Crystal record: SbAsTeSe2 (Cm)

This crystal was built from SbAsTe3 (C2/m; itself a constructed crystal) by replacing 66.7% of the Te by Se in an ordered pattern.

How was it computed?
Our DFT code relaxed the cell in r2SCAN+D3(BJ), with our DFT code's soft PAW datasets, plane waves to 500 eV, Gaussian smearing of 0.1 eV. That geometry also served for the hybrid HSE06+D3(BJ) (VASP). A copy was also relaxed with rVV10 (our DFT code).

Computing times, on virtual CPUs of a shared Intel Xeon server
Method | k-points | One run
r2SCAN+D3(BJ) (our DFT code) | 8×8×3 | 3.3 min on 2 CPUs
rVV10 (our DFT code) | 8×8×3 | 3.7 min on 1 CPU
r2SCAN+rVV10 (VASP) | 8×8×3 | not given
mTASK (VASP) | 8×8×3 | not given
HSE06+D3(BJ) (VASP) | 5×5×2 | not given
One run is the wall time to compute the 10-atom cell from scratch, at fixed geometry with those k-points, plus any analysis of its bands, orbitals and charges, which differs between methods.

Spin-orbit coupling is left out of the properties listed below, though the crystal holds Sb and Te.

Where are the atoms?
The crystal is monoclinic (Cm). Its primitive cell in POSCAR format:
SbAsTeSe2
1.0
7.0962 -1.9882 0.1977
7.0962 1.9882 0.1977
-1.5034 0 9.841
As Sb Se Te
2 2 4 2
Direct
0.3803 0.3803 0.5532
0.6244 0.6244 0.4447
0.1891 0.1891 0.1414
0.7953 0.7953 0.8584
0.0368 0.0368 0.3183
0.2292 0.2292 0.6394
0.7677 0.7677 0.3346
0.6218 0.6218 0.9542
0.9734 0.9734 0.7047
0.3821 0.3821 0.0511

What is known of its stability?
At 0 K, r2SCAN+D3(BJ) finds no imaginary vibration at the zone centre. Its r2SCAN+D3(BJ) energy of mixing from SbAsTe3 and SbAsSe3 in the C2/m structure is −5 meV/atom.

What does the calculation predict?
Property | r2SCAN+D3(BJ) | HSE06+D3(BJ) | rVV10
Band gap (eV) | 0.52 | 0.76 | 0.33
Formation energy (eV/atom) | −0.136 | n/a | −0.127
Volume per atom (Å³) | 27.89 | n/a | 28.96
Harmonic-mean electron mass (m_e) | 0.172 | n/a | n/a

In r2SCAN+D3(BJ) the valence edge is mainly Se p and Te p. Local-orbital LDA in the program CP2K disagrees on the band gap, giving 0.00 eV.